Cubic Ta7Fe from first principles

This crystal was modelled from V7Co (Im-3m; itself a constructed crystal) by replacing V by Ta, then replacing Co by Fe.

We optimised the atoms and lattice with plane-wave r2SCAN in our DFT code, keeping the symmetry. For comparison we relaxed it with the hybrid HSE06 (our DFT code), PBEsol (our DFT code) and the machine-learned potential PET-OMat-S.

Computing times, on virtual CPUs of a shared AMD EPYC server
Method | k-points | One run
r2SCAN (our DFT code) | 8×8×8 | 38 s on 1 CPU
r2SCAN (VASP) | 8×8×8 | not given
PBEsol (our DFT code) | 8×8×8 | 20 s on 1 CPU
MS-B86bl (VASP) | 8×8×8 | not given
r2SCAN (our DFT code, second run) | 8×8×8 | 46 s on 2 CPUs
HSE06 (our DFT code) | 7×7×7 | 39 s on 8 CPUs
HSE12s (our DFT code) | 7×7×7 | 47 s on 8 CPUs
PET-OMat-S | n/a | under 1 s on 1 CPU
PBEsol+DMFT (w2dynamics) | 12×12×12 | not given
One run is the wall time to compute the 8-atom cell from scratch, at fixed geometry with those k-points, plus any analysis of its bands, orbitals and charges, which differs between methods. DMFT's k-points and times are for primitive cells, which can have fewer atoms, and one run covers its bands and all the iterations of its loop.

r2SCAN: This metal's shear constants change too much with the k-mesh or smearing to give. The properties listed below are for a state with no moment on Fe. HSE06 tends to make a metal's bands too wide and its moments too large, so a GGA is often nearer to measurement. The density of states is a broadened average over interpolated bands, and can be 20% or more from the value at the Fermi level itself.

Formation energy (eV/atom): r2SCAN gives 0.101, HSE06 gives 0.185, PBEsol gives 0.026, PET-OMat-S gives 0.029
Volume per atom (Å³): r2SCAN gives 17.04, HSE06 gives 17.08, PBEsol gives 16.68, PET-OMat-S gives 17.30
Bulk modulus (GPa): r2SCAN gives 204, HSE06 gives 203, PBEsol gives 212, PET-OMat-S gives 186
Density of states at E_F (states/eV per atom): r2SCAN gives 1.12, HSE06 gives 0.90, PBEsol gives 1.18
Highest phonon at Γ (cm⁻¹): HSE06 gives 199, PBEsol gives 189, PET-OMat-S gives 179

It has no band gap in r2SCAN, and the states at the Fermi level are mainly Ta d. It has none in HSE06 or HSE12s either. Dynamical mean-field theory (PBEsol+DMFT in w2dynamics; U = 6.6 eV and J = 0.82 eV on Fe d) describes the paramagnet at 600 K. Such results depend on U and J. The paramagnet is a Fermi liquid. It has a mass enhancement of 1.1 and no large unscreened d moment.

At 0 K, PBEsol finds no imaginary vibration at the zone centre. In r2SCAN it is unstable against its elements.

Cubic, Im-3m (No. 229), with a = 6.484 Å
Ta 6b (0, 0, 1/2), 8c (1/4, 1/4, 1/4)
Fe 2a (0, 0, 0)